Relaxed structures from a DFT study of a Si dangling bond (backed by two C and one N) near the interface of nitrided SiO2 on 4H-SiC(11-20)

They can include metastable forms and reference structures, such as a clean host or a free molecule. Learned potentials proposed many of the starting structures, and made any amorphous part.

A reaction's end (C68H6N13O60Si107, net moment 1 μB), relaxed in r2SCAN:
254
Lattice="10.6618 0 0 0 10.0772 0 0.2082 1.0451 27.3764" pbc="T T T"
Si 2.64 0.175 0.611
C 2.73 2.135 0.569
Si 0.954 2.886 0.646
Si 8.021 0.404 0.743
Si 9.957 5.391 0.695
Si 6.202 7.82 0.724
C 6.308 9.693 0.712
Si 6.273 2.857 0.791
Si 4.593 5.29 0.786
Si 0.939 7.847 0.785
N 7.86 2.155 0.916
N 0.882 4.649 0.86
N 6.218 4.61 0.904
N 4.628 7.043 0.914
N 10.013 7.141 0.908
N 1.01 9.61 0.86
C 0.048 2.133 2.141
C 8.94 4.672 2.133
C 3.625 9.664 2.137
Si 0.081 0.244 2.183
Si 5.382 0.268 2.212
Si 3.59 2.75 2.212
Si 8.918 2.782 2.186
C 3.589 4.647 2.227
Si 1.826 5.278 2.213
Si 7.17 5.289 2.208
C 1.88 7.159 2.229
C 7.21 7.176 2.162
Si 3.651 7.758 2.219
Si 8.985 7.804 2.193
C 8.968 9.706 2.169
C 5.354 2.151 2.253
Si 2.726 0.224 3.723
Si 8.076 0.254 3.748
C 2.701 2.124 3.736
Si 0.926 2.758 3.733
Si 9.829 5.288 3.737
Si 6.305 7.804 3.745
C 0.946 9.692 3.749
C 6.293 9.697 3.739
C 8.071 2.157 3.76
Si 6.279 2.773 3.774
C 0.942 4.651 3.756
C 6.292 4.666 3.768
Si 4.502 5.28 3.772
C 4.524 7.181 3.775
C 9.837 7.19 3.759
Si 0.964 7.8 3.765
Si 0.069 0.246 5.294
Si 5.402 0.246 5.285
C 0.059 2.139 5.284
C 5.39 2.141 5.299
Si 3.608 2.757 5.286
Si 8.947 2.768 5.301
C 3.612 4.647 5.299
C 8.947 4.657 5.282
Si 1.835 5.279 5.295
Si 7.172 5.289 5.301
C 1.849 7.177 5.296
C 7.183 7.184 5.286
Si 3.628 7.803 5.301
Si 8.957 7.807 5.297
C 3.622 9.692 5.274
C 8.953 9.695 5.289
C 2.727 2.14 6.83
C 8.058 2.145 6.839
Si 0.949 2.764 6.827
Si 6.281 2.768 6.837
C 0.95 4.652 6.831
C 6.283 4.657 6.837
Si 4.505 5.283 6.836
Si 9.839 5.285 6.827
C 4.513 7.18 6.837
C 9.844 7.181 6.831
Si 0.959 7.803 6.831
Si 6.29 7.806 6.825
C 0.957 9.692 6.835
C 6.287 9.694 6.824
Si 2.732 10.324 6.826
Si 8.064 10.328 6.832
C 0.063 2.14 8.365
C 5.394 2.145 8.369
Si 3.618 2.766 8.376
Si 8.947 2.765 8.385
C 3.616 4.655 8.371
C 8.949 4.654 8.365
Si 1.839 5.283 8.368
Si 7.176 5.288 8.373
C 1.851 7.177 8.359
C 7.181 7.183 8.359
Si 3.625 7.805 8.373
Si 8.957 7.806 8.367
C 3.622 9.695 8.368
C 8.954 9.695 8.37
Si 0.069 10.325 8.38
Si 5.399 10.329 8.362
C 2.726 2.142 9.92
C 8.063 2.149 9.932
Si 0.946 2.757 9.91
Si 6.286 2.771 9.906
C 0.948 4.649 9.906
C 6.282 4.659 9.908
Si 4.51 5.285 9.905
Si 9.831 5.285 9.906
C 4.522 7.185 9.911
C 9.852 7.179 9.896
Si 0.968 7.8 9.894
Si 6.298 7.81 9.896
C 0.96 9.685 9.926
C 6.291 9.698 9.895
Si 2.734 10.323 9.916
Si 8.07 10.335 9.912
C 10.727 2.118 11.433
C 5.393 2.157 11.438
C 3.632 4.663 11.443
C 8.927 4.662 11.443
Si 1.85 5.279 11.435
Si 7.163 5.297 11.441
C 1.863 7.183 11.415
C 7.186 7.193 11.43
Si 8.978 7.8 11.436
Si 5.41 10.333 11.425
Si 3.6 2.772 11.466
Si 8.962 2.776 11.508
Si 3.64 7.807 11.452
C 3.624 9.704 11.466
C 8.954 9.693 11.452
Si 10.733 10.312 11.476
C 2.667 2.155 13.043
Si 0.861 2.752 13.005
Si 6.257 2.779 12.991
C 0.965 4.653 12.981
C 6.277 4.671 13.031
Si 9.858 5.247 12.964
Si 4.489 5.294 13.004
C 4.56 7.177 13.021
C 9.896 7.169 12.966
Si 1.001 7.785 12.969
Si 6.324 7.805 12.984
C 6.303 9.697 12.973
Si 2.716 10.35 13.01
Si 8.082 10.3 13.01
C 8.007 2.112 13.05
C 0.969 9.668 13.079
N 2.018 7.122 14.249
N 5.235 2.156 14.284
Si 9.15 2.874 14.306
N 3.506 4.633 14.331
N 7.322 7.156 14.299
N 10.646 1.967 14.372
Si 1.895 5.385 14.411
Si 8.948 7.821 14.438
N 9.017 9.594 14.373
Si 5.353 10.466 14.381
Si 3.638 2.878 14.47
Si 7.242 5.4 14.48
Si 3.592 7.826 14.475
C 3.662 9.692 14.496
C 8.991 4.724 14.582
Si 10.637 10.302 14.566
H 3.147 10.048 15.399
O 6.343 10.152 15.628
O 0.927 5.176 15.738
O 6.458 4.911 15.828
O 9.659 7.149 15.771
H 8.284 1.239 15.926
Si 9.991 5.539 15.919
O 4.175 7.289 15.902
N 8.483 2.24 15.995
O 3.139 2.515 16.007
O 0.439 9.86 16.11
H 7.623 2.702 16.288
H 9.169 2.372 16.739
O 4.121 4.675 17.15
Si 5.706 5.031 17.233
Si 6.325 9.98 17.206
Si 3.292 3.315 17.42
O 9.54 5.054 17.409
Si 4.583 7.551 17.433
O 5.077 9.078 17.633
O 7.734 9.346 17.62
Si 0.513 9.958 17.735
O 6.323 1.369 17.845
O 5.795 6.537 17.801
O 0.317 1.444 18.118
O 1.848 3.561 18.076
O 6.383 3.946 18.226
O 1.936 9.47 18.328
O 3.353 7.316 18.453
O 4.156 2.517 18.555
O 10.05 9.141 18.59
Si 5.759 2.552 18.765
Si 0.898 2.652 19.02
Si 9.857 5.034 18.993
Si 8.499 9.286 19.04
O 0.425 6.038 19.332
O 10.271 3.532 19.438
Si 2.726 8.496 19.362
O 7.861 8.035 19.832
O 8.593 5.505 19.9
O 8.239 10.61 19.95
O 3.96 9.257 20.073
O 1.758 2.144 20.282
O 6.268 2.343 20.266
O 1.769 7.905 20.527
Si 0.646 6.779 20.762
Si 8.413 6.864 20.789
Si 7.184 1.212 20.989
O 9.884 7.395 21.244
Si 4.549 9.761 21.486
O 6.132 10.143 21.47
O 3.72 1.025 21.802
Si 2.325 1.821 21.751
O 1.027 5.698 21.909
O 7.45 6.614 22.049
O 8.043 1.961 22.138
O 1.164 0.954 22.483
O 2.64 3.15 22.627
O 9.676 4.108 22.649
O 4.294 8.584 22.562
O 6.995 4.213 22.962
Si 8.322 3.274 23.059
Si 0.175 5.143 23.177
Si 6.832 5.79 23.318
O 5.297 6.303 23.575
Si 4.94 7.881 23.864
O 10.174 6.356 23.982
O 6.396 8.53 24.063
Si 1.025 10.83 24.084
Si 2.321 3.382 24.201
O 1.204 4.532 24.251
O 1.92 9.579 24.531
O 10.137 10.712 24.451
O 8.593 2.786 24.584
O 7.688 5.981 24.687
O 1.654 2.049 24.825
O 8.888 8.258 25.05
O 7.563 10.524 25.018
O 3.607 3.743 25.091
Si 9.098 6.659 25.131
Si 8.899 1.329 25.21
O 4.015 8.221 25.157
Si 7.434 8.935 25.207
Si 2.856 9.173 25.788
Si 4.05 3.995 26.627
O 9.542 6.126 26.591
O 6.911 8.401 26.631
O 3.398 10.495 26.622
O 9.175 1.312 26.793
O 5.604 3.478 26.835
H 0.419 3.62 26.787
O 4.12 5.624 26.849
O 1.889 8.37 26.805
H 5.977 11.087 27.199

A reaction's end (C68H6N13O60Si107, net moment 1 μB), relaxed in r2SCAN:
254
Lattice="10.6618 0 0 0 10.0772 0 0.2082 1.0451 27.3764" pbc="T T T"
Si 2.645 0.177 0.604
C 2.735 2.138 0.569
Si 0.959 2.888 0.641
Si 8.027 0.407 0.734
Si 9.96 5.393 0.688
Si 6.208 7.822 0.717
C 6.314 9.696 0.708
Si 6.279 2.86 0.788
Si 4.599 5.293 0.783
Si 0.945 7.849 0.777
N 7.864 2.158 0.914
N 6.223 4.613 0.903
N 0.886 4.651 0.857
N 4.634 7.045 0.913
N 10.019 7.143 0.905
N 1.015 9.612 0.857
C 0.052 2.135 2.138
C 8.945 4.675 2.131
C 3.629 9.666 2.134
Si 0.086 0.246 2.177
Si 5.386 0.27 2.206
Si 3.594 2.752 2.208
Si 8.923 2.784 2.181
C 3.594 4.649 2.225
Si 1.83 5.28 2.208
Si 7.176 5.292 2.204
C 1.885 7.161 2.225
C 7.215 7.179 2.159
Si 3.656 7.76 2.214
Si 8.99 7.806 2.187
C 8.973 9.708 2.164
C 5.359 2.154 2.251
Si 2.731 0.226 3.717
Si 8.081 0.256 3.741
C 2.705 2.125 3.733
Si 0.93 2.76 3.727
Si 9.833 5.29 3.732
Si 6.309 7.806 3.739
C 0.95 9.694 3.746
C 6.297 9.698 3.735
C 8.075 2.158 3.756
Si 6.283 2.774 3.769
C 0.946 4.652 3.753
C 6.296 4.668 3.765
Si 4.505 5.282 3.767
C 4.528 7.183 3.772
C 9.841 7.191 3.755
Si 0.968 7.801 3.76
Si 0.072 0.247 5.288
Si 5.406 0.247 5.279
C 0.062 2.141 5.28
C 5.393 2.142 5.295
Si 3.612 2.758 5.281
Si 8.95 2.769 5.294
C 3.616 4.648 5.296
C 8.951 4.659 5.279
Si 1.838 5.281 5.29
Si 7.176 5.291 5.296
C 1.853 7.178 5.293
C 7.187 7.185 5.282
Si 3.632 7.804 5.296
Si 8.961 7.808 5.291
C 3.626 9.693 5.271
C 8.957 9.697 5.284
C 2.729 2.141 6.826
C 8.061 2.145 6.834
Si 0.953 2.764 6.821
Si 6.283 2.769 6.83
C 0.954 4.653 6.828
C 6.286 4.658 6.833
Si 4.509 5.284 6.831
Si 9.842 5.288 6.822
C 4.516 7.181 6.834
C 9.848 7.182 6.827
Si 0.963 7.804 6.827
Si 6.292 7.807 6.82
C 0.96 9.693 6.832
C 6.29 9.695 6.821
Si 2.735 10.324 6.82
Si 8.067 10.328 6.825
C 0.065 2.14 8.36
C 5.394 2.145 8.362
Si 3.618 2.766 8.369
Si 8.95 2.766 8.373
C 3.62 4.655 8.368
C 8.952 4.655 8.363
Si 1.843 5.285 8.364
Si 7.177 5.29 8.367
C 1.852 7.18 8.358
C 7.184 7.183 8.354
Si 3.628 7.806 8.37
Si 8.96 7.806 8.361
C 3.624 9.696 8.365
C 8.957 9.695 8.365
Si 0.072 10.324 8.375
Si 5.401 10.328 8.358
C 2.727 2.142 9.916
C 8.057 2.144 9.915
Si 0.946 2.761 9.903
Si 6.281 2.771 9.897
C 0.952 4.65 9.9
C 6.287 4.66 9.905
Si 4.512 5.288 9.902
Si 9.837 5.283 9.904
C 4.524 7.185 9.909
C 9.853 7.179 9.894
Si 0.97 7.801 9.895
Si 6.3 7.808 9.891
C 0.962 9.691 9.926
C 6.293 9.697 9.891
Si 2.738 10.323 9.914
Si 8.07 10.328 9.906
C 10.718 2.136 11.434
C 5.4 2.156 11.431
C 8.938 4.649 11.45
C 3.634 4.663 11.44
Si 1.847 5.274 11.432
Si 7.165 5.294 11.445
C 1.865 7.181 11.416
C 7.191 7.191 11.421
Si 8.978 7.809 11.429
C 8.954 9.701 11.45
Si 5.415 10.332 11.426
Si 3.609 2.771 11.459
Si 8.935 2.754 11.469
Si 3.646 7.805 11.454
C 3.628 9.702 11.462
Si 10.732 10.316 11.478
C 2.677 2.146 13.034
Si 0.903 2.725 13
Si 6.275 2.779 12.986
C 0.944 4.631 12.976
C 6.281 4.669 13.03
Si 4.495 5.294 13.003
Si 9.858 5.295 12.96
C 4.568 7.177 13.023
C 9.902 7.182 12.958
Si 1.009 7.794 12.972
Si 6.335 7.807 12.982
C 6.311 9.702 12.973
Si 2.719 10.337 13.009
Si 8.09 10.316 13.021
C 8.045 2.141 13.058
C 0.966 9.68 13.078
N 5.217 2.137 14.244
N 2.022 7.107 14.238
N 10.594 2.008 14.301
N 3.501 4.627 14.316
N 7.342 7.157 14.278
Si 1.889 5.373 14.414
Si 8.956 7.833 14.439
N 9.026 9.597 14.362
Si 5.35 10.448 14.389
Si 3.631 2.876 14.469
C 9.016 4.689 14.547
Si 7.263 5.399 14.47
Si 3.597 7.814 14.488
C 3.656 9.68 14.492
Si 9.029 2.792 14.565
Si 10.624 10.341 14.564
H 3.145 10.038 15.396
O 6.305 10.141 15.646
O 0.93 5.162 15.736
O 9.669 7.131 15.747
O 6.503 4.987 15.836
Si 9.993 5.518 15.92
O 4.17 7.277 15.912
O 3.109 2.52 15.99
N 8.495 2.32 16.094
H 5.669 2.732 16.123
O 0.457 9.909 16.087
H 8.374 1.351 16.333
H 7.962 2.928 16.691
O 4.144 4.675 17.132
Si 5.734 5.008 17.238
Si 6.335 9.951 17.223
Si 3.316 3.315 17.411
O 9.53 5.099 17.414
Si 4.594 7.518 17.451
O 5.087 9.042 17.643
O 7.749 9.304 17.599
Si 0.536 9.97 17.724
O 5.806 6.512 17.82
O 6.346 1.286 17.956
O 1.881 3.587 18.074
O 0.408 1.433 18.153
O 6.415 3.939 18.245
O 1.951 9.411 18.275
O 4.178 2.51 18.538
O 3.371 7.279 18.478
O 10.064 9.152 18.565
Si 5.781 2.539 18.768
Si 0.932 2.674 19.017
Si 9.863 5.035 18.993
Si 8.515 9.286 19.023
O 0.428 6.047 19.331
O 10.298 3.542 19.432
Si 2.731 8.48 19.352
O 7.885 8.034 19.825
O 8.605 5.499 19.913
O 8.253 10.603 19.944
O 3.948 9.268 20.064
O 1.797 2.195 20.292
O 6.277 2.361 20.284
O 1.772 7.911 20.528
Si 0.653 6.781 20.761
Si 8.425 6.864 20.788
Si 7.193 1.211 20.975
O 9.894 7.393 21.256
Si 4.556 9.763 21.472
O 6.139 10.139 21.451
O 3.736 1.028 21.81
Si 2.35 1.838 21.751
O 1.038 5.698 21.908
O 7.457 6.62 22.048
O 8.053 1.951 22.138
O 1.179 0.976 22.479
O 4.303 8.584 22.549
O 2.669 3.159 22.639
O 9.685 4.104 22.647
Si 8.329 3.27 23.048
O 7.005 4.213 22.956
Si 0.183 5.141 23.172
Si 6.839 5.79 23.309
O 5.304 6.304 23.572
Si 4.946 7.883 23.851
O 10.18 6.352 23.982
O 6.401 8.533 24.06
Si 1.034 10.841 24.075
Si 2.328 3.386 24.203
O 1.208 4.532 24.253
O 10.147 10.715 24.447
O 1.925 9.585 24.525
O 8.597 2.787 24.579
O 7.691 5.981 24.684
O 1.663 2.053 24.831
O 8.895 8.256 25.05
O 7.571 10.524 25.022
O 3.613 3.749 25.096
Si 9.101 6.656 25.124
O 4.021 8.224 25.148
Si 8.907 1.332 25.202
Si 7.441 8.934 25.201
Si 2.862 9.176 25.776
Si 4.056 3.999 26.626
O 9.544 6.126 26.589
O 6.917 8.401 26.628
O 3.404 10.495 26.62
O 9.183 1.318 26.788
O 5.609 3.481 26.835
H 0.424 3.622 26.783
O 1.897 8.373 26.8
O 4.125 5.628 26.85
H 5.983 11.088 27.193

A reaction's end (C68H6N13O60Si107, net moment 1 μB), relaxed in r2SCAN:
254
Lattice="10.6618 0 0 0 10.0772 0 0.2082 1.0451 27.3764" pbc="T T T"
Si 2.64 0.175 0.611
C 2.73 2.135 0.569
Si 0.954 2.886 0.646
Si 8.021 0.404 0.743
Si 9.957 5.391 0.695
Si 6.202 7.82 0.723
C 6.308 9.693 0.712
Si 6.273 2.857 0.791
Si 4.593 5.29 0.786
Si 0.939 7.846 0.785
N 7.86 2.155 0.916
N 0.882 4.649 0.86
N 6.218 4.61 0.904
N 4.628 7.042 0.914
N 10.013 7.141 0.908
N 1.01 9.61 0.86
C 0.048 2.133 2.141
C 8.94 4.672 2.133
C 3.625 9.664 2.137
Si 0.081 0.244 2.183
Si 5.382 0.268 2.212
Si 3.59 2.75 2.212
Si 8.918 2.782 2.186
C 3.589 4.647 2.227
Si 1.825 5.278 2.213
Si 7.17 5.289 2.207
C 1.88 7.159 2.229
C 7.21 7.176 2.162
Si 3.651 7.758 2.219
Si 8.985 7.804 2.193
C 8.968 9.705 2.169
C 5.354 2.151 2.253
Si 2.726 0.224 3.723
Si 8.076 0.254 3.748
C 2.701 2.124 3.736
Si 0.926 2.758 3.733
Si 9.829 5.288 3.737
Si 6.305 7.804 3.745
C 0.946 9.692 3.749
C 6.293 9.697 3.739
C 8.071 2.157 3.76
Si 6.279 2.772 3.774
C 0.942 4.65 3.756
C 6.292 4.666 3.768
Si 4.502 5.279 3.772
C 4.524 7.181 3.775
C 9.837 7.19 3.759
Si 0.964 7.799 3.765
Si 0.069 0.246 5.294
Si 5.402 0.246 5.285
C 0.059 2.139 5.284
C 5.39 2.141 5.299
Si 3.608 2.757 5.286
Si 8.947 2.768 5.301
C 3.612 4.647 5.299
C 8.947 4.657 5.282
Si 1.834 5.279 5.295
Si 7.172 5.289 5.301
C 1.849 7.176 5.296
C 7.183 7.184 5.286
Si 3.628 7.803 5.301
Si 8.957 7.806 5.297
C 3.622 9.692 5.274
C 8.953 9.695 5.289
C 2.727 2.14 6.83
C 8.058 2.145 6.839
Si 0.949 2.764 6.827
Si 6.281 2.768 6.837
C 0.95 4.652 6.831
C 6.283 4.657 6.837
Si 4.505 5.283 6.836
Si 9.839 5.285 6.827
C 4.513 7.179 6.837
C 9.844 7.181 6.831
Si 0.959 7.803 6.831
Si 6.289 7.806 6.825
C 0.957 9.692 6.835
C 6.287 9.694 6.824
Si 2.732 10.323 6.826
Si 8.064 10.328 6.832
C 0.063 2.14 8.365
C 5.394 2.144 8.369
Si 3.618 2.766 8.376
Si 8.947 2.765 8.385
C 3.616 4.654 8.371
C 8.949 4.654 8.365
Si 1.839 5.283 8.368
Si 7.176 5.288 8.373
C 1.851 7.177 8.359
C 7.181 7.183 8.359
Si 3.625 7.805 8.373
Si 8.957 7.806 8.367
C 3.622 9.695 8.368
C 8.954 9.695 8.37
Si 0.069 10.324 8.38
Si 5.399 10.329 8.362
C 2.726 2.142 9.92
C 8.064 2.149 9.932
Si 0.946 2.757 9.909
Si 6.286 2.77 9.906
C 0.948 4.649 9.906
C 6.282 4.659 9.908
Si 4.51 5.285 9.905
Si 9.831 5.284 9.906
C 4.522 7.185 9.911
C 9.852 7.179 9.896
Si 0.968 7.8 9.894
Si 6.298 7.81 9.896
C 0.961 9.685 9.926
C 6.291 9.698 9.895
Si 2.734 10.323 9.916
Si 8.07 10.335 9.912
C 10.727 2.117 11.433
C 5.393 2.157 11.438
C 3.632 4.663 11.443
C 8.927 4.662 11.443
Si 1.85 5.279 11.435
Si 7.163 5.297 11.441
C 1.863 7.183 11.415
C 7.186 7.193 11.43
Si 8.978 7.8 11.436
Si 5.41 10.333 11.425
Si 3.6 2.772 11.466
Si 8.962 2.775 11.508
Si 3.64 7.807 11.452
C 3.624 9.704 11.466
C 8.954 9.693 11.452
Si 10.733 10.312 11.476
C 2.667 2.155 13.044
Si 0.861 2.752 13.005
Si 6.257 2.779 12.99
C 0.965 4.653 12.981
C 6.277 4.671 13.031
Si 9.858 5.247 12.964
Si 4.489 5.294 13.004
C 4.56 7.177 13.021
C 9.896 7.169 12.966
Si 1.001 7.785 12.969
Si 6.324 7.805 12.984
C 6.303 9.697 12.973
Si 2.716 10.35 13.01
Si 8.082 10.3 13.01
C 8.006 2.112 13.05
C 0.969 9.668 13.079
N 2.018 7.121 14.249
N 5.235 2.156 14.284
Si 9.15 2.874 14.305
N 3.505 4.633 14.331
N 7.322 7.156 14.299
N 10.647 1.967 14.372
Si 1.895 5.385 14.411
Si 8.948 7.821 14.438
N 9.017 9.594 14.373
Si 5.353 10.466 14.381
Si 3.639 2.878 14.47
Si 7.242 5.399 14.48
Si 3.592 7.826 14.475
C 3.662 9.692 14.496
C 8.99 4.724 14.582
Si 10.637 10.302 14.566
H 3.146 10.048 15.398
O 6.343 10.152 15.628
O 0.926 5.176 15.738
O 6.457 4.911 15.827
O 9.659 7.149 15.771
H 8.29 1.236 15.927
Si 9.99 5.539 15.919
O 4.175 7.29 15.903
N 8.483 2.239 15.994
O 3.14 2.515 16.008
O 0.439 9.86 16.11
H 7.62 2.696 16.285
H 9.168 2.375 16.74
O 4.121 4.675 17.151
Si 5.706 5.031 17.233
Si 6.326 9.981 17.206
Si 3.292 3.315 17.42
O 9.54 5.053 17.409
Si 4.584 7.551 17.433
O 5.078 9.078 17.634
O 7.735 9.348 17.62
Si 0.513 9.958 17.736
O 6.323 1.371 17.845
O 5.795 6.537 17.801
O 0.317 1.444 18.118
O 1.848 3.561 18.076
O 6.383 3.947 18.227
O 1.936 9.47 18.328
O 3.354 7.316 18.453
O 4.156 2.518 18.556
O 10.05 9.141 18.591
Si 5.759 2.553 18.766
Si 0.898 2.652 19.02
Si 9.857 5.034 18.993
Si 8.5 9.286 19.04
O 0.425 6.038 19.332
O 10.272 3.533 19.439
Si 2.726 8.497 19.362
O 7.86 8.036 19.832
O 8.593 5.506 19.899
O 8.24 10.61 19.951
O 3.959 9.258 20.073
O 1.758 2.143 20.282
O 6.269 2.343 20.266
O 1.769 7.906 20.527
Si 0.646 6.78 20.762
Si 8.412 6.864 20.789
Si 7.184 1.212 20.989
O 9.884 7.396 21.243
Si 4.549 9.761 21.486
O 6.132 10.144 21.47
O 3.721 1.026 21.802
Si 2.325 1.821 21.751
O 1.026 5.699 21.909
O 7.45 6.614 22.049
O 8.043 1.962 22.139
O 1.165 0.953 22.483
O 2.639 3.15 22.627
O 9.676 4.109 22.65
O 4.293 8.585 22.562
O 6.995 4.213 22.962
Si 8.322 3.275 23.059
Si 0.175 5.144 23.177
Si 6.832 5.79 23.317
O 5.297 6.303 23.575
Si 4.94 7.882 23.864
O 10.173 6.357 23.982
O 6.396 8.53 24.063
Si 1.024 10.831 24.084
Si 2.32 3.382 24.201
O 1.205 4.533 24.251
O 1.919 9.579 24.531
O 10.137 10.712 24.451
O 8.593 2.786 24.584
O 7.688 5.981 24.686
O 1.654 2.049 24.825
O 8.888 8.258 25.05
O 7.562 10.525 25.018
O 3.607 3.743 25.091
Si 9.098 6.659 25.131
Si 8.899 1.329 25.21
O 4.015 8.222 25.157
Si 7.434 8.936 25.207
Si 2.855 9.173 25.788
Si 4.05 3.995 26.627
O 9.542 6.126 26.59
O 6.911 8.401 26.631
O 3.397 10.495 26.622
O 9.175 1.312 26.793
O 5.604 3.478 26.835
H 0.419 3.62 26.787
O 4.12 5.624 26.849
O 1.889 8.37 26.805
H 5.977 11.087 27.199
